Relaxed structures from a DFT study of F on O's site in amorphous In-Ga-Zn oxide (In:Ga:Zn = 3:1:1)

They can include metastable forms and reference structures, such as a clean host or a free molecule. Learned potentials proposed many of the starting structures, and made any amorphous part.

A periodic cell (FGa14In42O97Zn14, charge +1), relaxed in r2SCAN:
168
Lattice="13.0672 0 0 0 13.0672 0 0 0 13.0672" pbc="T T T"
O 4.19 11.15 0.032
Ga 5.484 2.023 0.131
O 3.604 5.376 0.127
Ga 0.008 8.641 0.341
Ga 12.615 3.795 0.539
O 6.569 9.467 0.472
O 0.185 10.415 0.462
O 6.998 2.901 0.726
O 1.261 3.059 0.881
O 6.603 6.523 0.895
O 11.921 2.036 0.966
In 2.489 7.137 1.054
O 9.312 1.177 1.206
O 5.644 0.642 1.288
In 7.965 8.135 1.306
In 4.643 9.529 1.317
O 2.486 0.231 1.438
O 9.208 4.395 1.447
Zn 4.237 12.441 1.417
In 9.741 11.23 1.534
In 7.201 4.757 1.649
In 2.933 4.009 1.657
In 0.388 12.218 1.67
O 11.927 4.917 1.858
O 0.527 7.876 1.888
In 7.489 0.863 2.132
O 11.325 12.403 2.115
Ga 10.907 1.139 2.219
O 9.562 9.288 2.217
O 2.143 5.704 2.534
O 3.157 8.562 2.55
O 7.951 11.83 2.469
Ga 10.14 5.256 2.752
O 8.68 6.712 2.837
O 4.946 11.103 2.787
O 3.727 2.794 3.09
In 0.126 6.16 3.1
O 6.722 8.76 3.061
Zn 1.195 9.249 3.133
Ga 6.753 10.59 3.144
O 0.426 0.694 3.282
O 0.992 11.069 3.296
In 2.476 1.146 3.37
O 6.47 4.754 3.521
O 10.918 1.912 3.857
O 11.178 6.503 3.881
In 9.804 8.166 4.009
O 7.6 1.502 4.053
In 6.854 6.81 4.204
O 9.522 4.417 4.356
In 12.881 2.409 4.474
O 0.176 4.527 4.52
O 0.941 7.755 4.477
In 3.068 7.793 4.636
Zn 0.304 12.178 4.663
O 3.695 0.228 4.757
Zn 4.317 3.022 4.864
In 7.595 3.579 4.877
O 4.892 6.955 4.857
In 4.357 11.365 4.903
O 6.546 11.116 4.952
O 11.215 9.247 5.089
Zn 7.325 12.973 5.088
O 1.688 2.021 5.284
O 3.229 9.723 5.377
In 11.157 5.04 5.527
O 8.145 7.995 5.532
O 11.782 12.739 5.584
In 10.269 1.317 5.815
O 9.129 12.604 5.81
O 5.867 2.804 5.918
Zn 12.702 8.184 5.924
In 10.542 11.012 5.901
O 6.935 5.47 6.041
O 3.373 4.193 6.09
O 11.654 3.064 6.192
In 1.383 5.067 6.164
Zn 7.214 9.615 6.202
O 1.138 11.957 6.473
In 2.493 0.61 6.647
O 8.473 2.472 6.619
In 4.789 5.815 6.589
O 12.607 6.234 6.597
O 2.646 6.718 6.594
O 6.688 0.054 7.009
O 8.83 10.276 7.148
O 3.712 11.911 7.09
In 2.348 10.31 7.173
Ga 6.683 1.895 7.252
O 9.912 5.514 7.289
In 7.937 6.596 7.421
O 0.713 9.007 7.422
O 5.924 10.051 7.572
Zn 8.386 12.148 7.607
Zn 9.348 3.759 7.713
In 12.544 12.7 7.682
O 11.307 11.048 7.834
O 11.041 1.143 7.879
Zn 12.482 2.636 7.92
Zn 5.434 11.895 7.897
O 3.676 1.839 7.957
Ga 3.262 3.64 7.964
O 0.834 1.224 8.103
O 1.453 4.078 8.083
O 5.639 7.23 8.105
Zn 1.782 7.422 8.197
O 11.152 8.291 8.221
O 4.666 4.735 8.408
In 11.635 6.246 8.48
Ga 9.581 9.242 8.492
O 3.158 8.848 8.656
Ga 5.045 8.896 8.659
O 8.469 7.86 8.946
In 12.511 9.773 8.904
O 6.457 2.045 9.071
O 11.952 4.049 9.248
O 7.361 5.337 9.183
Zn 9.937 1.196 9.433
O 8.611 12.804 9.36
O 9.344 3.075 9.472
O 0.501 6.581 9.486
Ga 5.491 5.986 9.591
O 0.317 11.843 9.581
O 5.104 12.556 9.705
Zn 1.208 0.55 9.888
In 4.232 1.519 9.915
O 9.746 10.121 10.107
In 0.837 3.95 10.178
In 7.278 3.529 10.313
O 2.955 3.391 10.352
O 10.664 6.087 10.443
O 5.088 9.637 10.422
In 6.93 0.187 10.509
Ga 10.465 4.176 10.549
O 3.887 6.505 10.607
In 8.475 6.576 10.724
O 10.649 0.13 10.911
O 6.49 7.323 10.89
O 12.459 9.348 10.914
O 2.824 0.34 11.046
In 3.002 8.371 10.989
O 2.279 10.291 10.969
Ga 9.435 11.761 10.965
O 0.537 2 11.08
In 3.966 11.461 11.108
O 5.607 4.611 11.238
In 12.705 6.696 11.402
O 5.656 1.563 11.451
F 8.257 1.698 11.498
In 6.927 9.477 11.508
O 7.606 11.511 11.464
O 8.66 4.556 11.577
In 0.478 11.108 11.57
Ga 3.838 4.253 11.693
In 10.501 9.129 11.825
O 10.963 3.159 12
O 0.157 4.786 12.04
In 11.886 1.201 12.092
O 8.667 8.192 12.193
O 1.329 7.705 12.342
In 5.283 6.599 12.417
O 10.157 11.019 12.611
O 0.369 12.935 12.708
In 1.978 1.421 12.76
O 11.586 7.702 12.877
O 3.962 8.148 12.947
O 3.805 2.772 13.022
In 9.145 2.945 13.064

A periodic cell (FGa14In42O97Zn14, charge +1), relaxed in HSE06:
168
Lattice="13.0672 0 0 0 13.0672 0 0 0 13.0672" pbc="T T T"
O 4.218 11.16 0.026
Ga 5.512 2.025 0.126
O 3.612 5.365 0.117
Ga 0.017 8.636 0.317
Ga 12.63 3.793 0.542
O 6.559 9.45 0.491
O 0.187 10.409 0.452
O 6.994 2.948 0.701
O 1.276 3.053 0.85
O 6.603 6.516 0.88
O 11.927 2.043 0.958
In 2.484 7.13 1.046
O 9.304 1.238 1.227
O 5.677 0.658 1.296
In 7.953 8.124 1.318
In 4.627 9.537 1.303
O 2.501 0.233 1.441
O 9.208 4.432 1.423
Zn 4.265 12.454 1.411
In 2.932 4.001 1.641
In 9.754 11.199 1.554
In 7.207 4.773 1.657
In 0.373 12.213 1.668
O 11.94 4.907 1.862
O 0.523 7.863 1.866
In 7.511 0.837 2.143
O 11.309 12.418 2.083
Ga 10.908 1.155 2.212
O 9.558 9.27 2.227
O 2.116 5.687 2.487
O 3.154 8.556 2.54
O 7.962 11.811 2.465
Ga 10.137 5.256 2.75
O 4.952 11.087 2.779
O 8.673 6.711 2.85
O 3.691 2.813 3.104
In 0.128 6.155 3.095
O 6.746 8.753 3.081
Zn 1.198 9.241 3.103
Ga 6.753 10.579 3.144
O 0.434 0.699 3.276
O 0.94 11.055 3.281
In 2.474 1.149 3.366
O 6.501 4.757 3.529
O 10.946 1.885 3.869
O 11.178 6.498 3.873
O 7.598 1.491 4.048
In 9.793 8.156 4.014
In 6.851 6.808 4.227
O 9.536 4.406 4.349
In 12.888 2.413 4.486
O 0.184 4.528 4.54
O 0.953 7.747 4.458
In 3.072 7.808 4.635
O 3.666 0.202 4.738
Zn 0.31 12.188 4.661
Zn 4.325 3.062 4.864
In 7.607 3.569 4.875
O 4.879 6.945 4.854
O 6.535 11.116 4.947
In 4.359 11.365 4.888
O 11.189 9.241 5.097
Zn 7.338 12.968 5.106
O 1.677 2.001 5.286
O 3.23 9.734 5.363
In 11.166 5.042 5.516
O 8.147 7.986 5.538
O 11.78 12.713 5.596
In 10.285 1.284 5.812
O 9.142 12.587 5.819
O 5.883 2.796 5.908
Zn 12.711 8.187 5.905
In 10.547 10.995 5.932
O 6.921 5.479 6.05
O 3.367 4.212 6.098
O 11.634 3.064 6.197
In 1.379 5.084 6.187
Zn 7.216 9.614 6.218
O 1.145 11.97 6.473
In 2.496 0.61 6.641
O 8.488 2.462 6.599
In 4.777 5.845 6.605
O 12.599 6.236 6.595
O 2.633 6.733 6.589
O 6.701 0.062 7.022
O 3.712 11.916 7.067
In 2.35 10.323 7.152
O 8.836 10.272 7.167
Ga 6.701 1.902 7.252
O 9.927 5.495 7.28
In 7.957 6.559 7.423
O 0.707 9.041 7.407
O 5.926 10.058 7.588
Zn 8.393 12.148 7.622
Zn 9.45 3.7 7.681
In 12.554 12.694 7.682
O 11.321 11.055 7.849
O 11.039 1.13 7.88
Zn 12.479 2.625 7.919
Zn 5.424 11.903 7.89
O 3.654 1.843 7.971
Ga 3.264 3.647 7.96
O 0.829 1.217 8.103
O 1.463 4.096 8.102
O 5.615 7.247 8.113
Zn 1.781 7.464 8.192
O 11.145 8.3 8.236
O 4.645 4.759 8.407
In 11.63 6.261 8.476
Ga 9.57 9.231 8.51
O 3.15 8.896 8.648
Ga 5.035 8.912 8.671
O 8.482 7.828 8.934
In 12.51 9.766 8.904
O 6.457 2.063 9.069
O 7.339 5.36 9.186
O 11.969 4.04 9.252
Zn 9.941 1.182 9.45
O 8.599 12.805 9.379
O 9.355 3.074 9.459
O 0.465 6.654 9.471
Ga 5.48 6.006 9.59
O 0.329 11.84 9.583
O 5.097 12.558 9.705
Zn 1.205 0.539 9.89
In 4.226 1.513 9.917
O 9.717 10.114 10.12
In 0.837 3.9 10.189
In 7.29 3.555 10.275
O 2.952 3.38 10.378
O 10.665 6.076 10.426
O 5.089 9.645 10.437
In 6.92 0.186 10.511
Ga 10.467 4.174 10.541
O 3.904 6.558 10.602
In 8.471 6.584 10.728
O 10.628 0.124 10.949
O 6.499 7.336 10.909
O 12.441 9.401 10.912
O 2.825 0.341 11.049
In 3.016 8.392 11.01
O 2.294 10.299 11.008
Ga 9.415 11.753 10.985
O 0.528 1.976 11.088
In 3.973 11.468 11.112
O 5.601 4.613 11.22
In 12.715 6.675 11.388
O 5.629 1.521 11.457
F 8.227 1.721 11.496
O 8.659 4.566 11.547
In 6.918 9.476 11.535
O 7.584 11.507 11.459
In 0.484 11.111 11.568
Ga 3.859 4.213 11.714
In 10.497 9.132 11.824
O 10.935 3.138 11.986
O 0.142 4.768 12.021
In 11.88 1.199 12.1
O 8.67 8.191 12.201
O 1.334 7.696 12.329
In 5.279 6.594 12.41
O 10.115 10.995 12.629
O 0.366 12.931 12.718
In 1.982 1.399 12.766
O 11.603 7.704 12.832
O 3.824 2.759 13.037
O 3.961 8.135 12.961
In 9.126 2.975 13.054
